Relaxed point defects in ZnO (P63)

Each is one defect in a periodic cell, named by the atoms that it adds and removes. Nearby atoms may have rearranged, and its site needn't be the most stable one. Unless it was free, the lattice is the bulk crystal's, which may come from another functional.

La in place of one Zn atom (LaO42Zn41, charge +1), loosely relaxed in r2SCAN:
84
Lattice="8.5885 0 -5.3648 -4.2943 7.4379 -5.3648 4.2943 7.4379 5.3648" pbc="T T T"
O 3.72 5.685 -7.026
O 6.14 7.812 -6.994
O 3.074 8.824 -7.037
O 6.778 4.557 -6.392
Zn 2.546 7.08 -6.356
O 5.501 11.019 -6.398
Zn 5.495 6.072 -6.327
O 0.59 6.715 -6.339
Zn 4.855 9.152 -6.331
O 8.906 1.997 -4.467
Zn 4.241 2.486 -4.385
Zn 6.792 4.543 -4.361
Zn 9.118 6.749 -4.354
Zn 8.567 9.94 -4.379
Zn 0.153 9.984 -4.385
Zn 5.521 11.032 -4.371
Zn 1.226 3.61 -4.325
O 5.547 6.071 -4.329
Zn 0.715 6.667 -4.314
O 2.61 7.051 -4.337
O 4.885 9.17 -4.332
Zn 2.554 12.034 -4.324
O 6.787 14.521 -4.347
La -2.442 7.843 -4.012
Zn 7.228 1.414 -3.693
O 5.999 2.927 -3.658
O 3.03 3.853 -3.7
O -0.054 4.983 -3.707
O 8.563 5.008 -3.676
Zn 6.089 7.808 -3.652
O 8.023 8.186 -3.701
O 1.904 10.343 -3.685
O 7.294 11.223 -3.656
O 4.346 12.43 -3.669
Zn 7.894 13.073 -3.678
Zn 3.785 5.671 -3.647
O -0.207 8.215 -3.602
Zn 3.115 8.785 -3.634
Zn 3.811 0.715 -1.675
Zn 3.081 3.821 -1.687
Zn -0.04 4.986 -1.727
Zn 8.578 4.964 -1.704
Zn 8.043 8.168 -1.683
Zn 1.811 10.292 -1.675
Zn 10.361 10.33 -1.707
Zn -1.303 11.233 -1.709
Zn 4.348 12.407 -1.697
Zn 6.105 2.925 -1.645
O 3.754 5.672 -1.62
O 6.099 7.817 -1.622
Zn -0.484 8.18 -1.593
O 3.082 8.791 -1.609
Zn 7.324 11.255 -1.638
O 1.811 0.373 -1.425
Zn 0.479 1.852 -1.153
O 1.25 3.64 -1.108
O 2.533 11.995 -1.094
Zn 1.159 13.374 -1.138
O 4.306 2.472 -0.981
O 6.797 4.59 -0.976
O 0.566 6.692 -1.008
O 9.128 6.715 -1.015
Zn 2.511 7.03 -1.007
Zn 11.067 7.05 -1.018
Zn 4.877 9.169 -0.953
O 8.59 9.913 -0.988
O 0.004 9.963 -0.996
O 5.526 11.03 -0.973
Zn 5.527 6.098 -0.939
Zn 1.219 3.752 0.905
Zn 2.516 11.866 0.91
O 1.077 13.217 0.915
Zn 9.118 6.745 0.989
O 2.483 7.02 1.01
O 5.518 6.065 1.113
O 4.878 9.175 1.103
O 3.029 3.756 1.614
Zn 3.686 5.647 1.638
Zn 3.05 8.751 1.647
O 1.792 10.253 1.637
O 8 8.165 1.705
Zn 6.071 7.803 1.775
O 3.648 5.66 3.654
O 3.018 8.784 3.667

La in place of one Zn atom (LaO42Zn41, charge +1), loosely relaxed in HSE06:
84
Lattice="8.5885 0 -5.3648 -4.2943 7.4379 -5.3648 4.2943 7.4379 5.3648" pbc="T T T"
O 3.725 5.687 -7.032
O 6.129 7.814 -7.023
O 3.073 8.825 -7.044
O 6.776 4.552 -6.399
O 0.588 6.715 -6.354
Zn 2.542 7.079 -6.367
O 5.513 11.019 -6.394
Zn 5.504 6.071 -6.334
Zn 4.853 9.156 -6.333
O 8.926 1.981 -4.453
Zn 4.241 2.484 -4.381
Zn 6.797 4.535 -4.369
Zn 9.118 6.746 -4.353
Zn 8.561 9.937 -4.373
Zn 0.139 9.984 -4.379
Zn 5.515 11.031 -4.367
Zn 1.234 3.611 -4.319
O 5.554 6.07 -4.333
Zn 0.707 6.671 -4.331
O 2.604 7.055 -4.345
O 4.886 9.168 -4.333
Zn 2.557 12.028 -4.33
O 6.789 14.522 -4.345
La -2.432 7.842 -4.016
Zn 7.23 1.415 -3.697
O 6.001 2.924 -3.662
O 3.038 3.857 -3.695
O -0.05 4.985 -3.712
O 8.564 5.004 -3.673
O 8.026 8.181 -3.7
O 1.895 10.342 -3.689
O 7.29 11.222 -3.654
O 4.343 12.43 -3.672
Zn 7.894 13.069 -3.681
Zn 3.789 5.681 -3.649
Zn 6.09 7.809 -3.649
O -0.229 8.208 -3.611
Zn 3.114 8.789 -3.639
Zn 3.8 0.714 -1.674
Zn 3.076 3.825 -1.682
Zn -0.044 4.989 -1.731
Zn 8.583 4.963 -1.698
Zn 8.046 8.165 -1.683
Zn 1.81 10.293 -1.678
Zn 10.35 10.329 -1.711
Zn -1.289 11.24 -1.703
Zn 4.349 12.403 -1.702
Zn 6.097 2.92 -1.649
O 3.752 5.676 -1.622
O 6.101 7.814 -1.62
Zn -0.493 8.179 -1.599
O 3.085 8.794 -1.613
Zn 7.322 11.258 -1.637
O 1.804 0.372 -1.42
Zn 0.478 1.85 -1.137
O 1.242 3.641 -1.104
O 2.533 11.993 -1.092
Zn 1.163 13.376 -1.132
O 4.299 2.471 -0.974
O 6.797 4.584 -0.982
O 0.567 6.697 -1.011
O 9.14 6.718 -1.015
Zn 2.514 7.036 -1.003
Zn 11.079 7.059 -1.014
O 8.582 9.913 -0.983
O 0.005 9.956 -0.989
O 5.524 11.023 -0.969
Zn 5.53 6.091 -0.941
Zn 4.877 9.16 -0.938
Zn 1.217 3.748 0.909
Zn 2.514 11.871 0.912
O 1.086 13.235 0.924
Zn 9.121 6.742 0.989
O 2.485 7.017 1.015
O 5.527 6.062 1.114
O 4.878 9.179 1.119
O 3.024 3.762 1.623
Zn 3.696 5.648 1.641
O 1.789 10.258 1.635
O 8.001 8.163 1.707
Zn 3.045 8.751 1.651
Zn 6.071 7.804 1.78
O 3.655 5.667 3.654
O 3.02 8.795 3.668

La in place of one Zn atom (LaO42Zn41, atomic moments summing to 0.5 μB), loosely relaxed in HSE06:
84
Lattice="8.5885 0 -5.3648 -4.2943 7.4379 -5.3648 4.2943 7.4379 5.3648" pbc="T T T"
O 3.724 5.686 -7.031
O 6.131 7.814 -7.024
O 3.073 8.828 -7.042
O 6.776 4.556 -6.397
O 0.589 6.714 -6.355
Zn 2.54 7.081 -6.37
O 5.51 11.02 -6.395
Zn 5.503 6.072 -6.335
Zn 4.854 9.158 -6.337
O 8.931 1.979 -4.457
Zn 4.241 2.481 -4.382
Zn 6.794 4.538 -4.369
Zn 9.12 6.744 -4.351
Zn 8.561 9.932 -4.376
Zn 0.14 9.983 -4.381
Zn 5.518 11.03 -4.37
Zn 1.233 3.613 -4.32
O 5.552 6.074 -4.335
Zn 0.707 6.672 -4.335
O 2.604 7.056 -4.347
O 4.887 9.167 -4.337
Zn 2.555 12.027 -4.33
O 6.793 14.52 -4.346
La -2.436 7.845 -4.012
Zn 7.232 1.415 -3.695
O 6.003 2.924 -3.665
O 3.04 3.857 -3.699
O -0.05 4.987 -3.71
O 8.563 5.003 -3.673
Zn 3.786 5.682 -3.65
O 8.025 8.179 -3.698
O 1.898 10.337 -3.689
O 7.293 11.219 -3.655
O 4.345 12.425 -3.672
Zn 7.897 13.067 -3.68
Zn 6.089 7.81 -3.646
O -0.24 8.205 -3.615
Zn 3.117 8.787 -3.637
Zn 3.798 0.716 -1.671
Zn 6.095 2.921 -1.651
Zn 3.077 3.826 -1.685
Zn -0.043 4.993 -1.732
Zn 8.581 4.963 -1.698
Zn 8.045 8.165 -1.68
Zn 1.811 10.29 -1.678
Zn 10.348 10.332 -1.712
Zn -1.291 11.238 -1.704
Zn 4.347 12.402 -1.701
O 3.752 5.677 -1.624
O 6.1 7.815 -1.619
Zn -0.491 8.18 -1.6
O 3.085 8.792 -1.612
Zn 7.321 11.257 -1.635
O 1.804 0.373 -1.408
Zn 0.479 1.857 -1.146
O 1.242 3.648 -1.104
O 2.533 11.99 -1.093
Zn 1.164 13.373 -1.139
O 4.299 2.473 -0.975
O 6.796 4.585 -0.982
O 0.565 6.699 -1.008
O 9.136 6.716 -1.014
Zn 2.512 7.035 -1.002
Zn 11.075 7.059 -1.014
O 8.582 9.913 -0.984
O 0.005 9.957 -0.99
O 5.523 11.023 -0.971
Zn 5.528 6.092 -0.938
Zn 4.877 9.16 -0.933
Zn 1.221 3.751 0.908
Zn 2.52 11.866 0.91
O 1.091 13.233 0.923
Zn 9.121 6.742 0.991
O 2.487 7.019 1.017
O 5.527 6.062 1.116
O 4.879 9.18 1.119
O 3.028 3.758 1.625
Zn 3.696 5.646 1.642
O 1.787 10.257 1.636
O 8.001 8.162 1.708
Zn 3.047 8.753 1.655
Zn 6.07 7.803 1.788
O 3.651 5.666 3.657
O 3.015 8.798 3.672
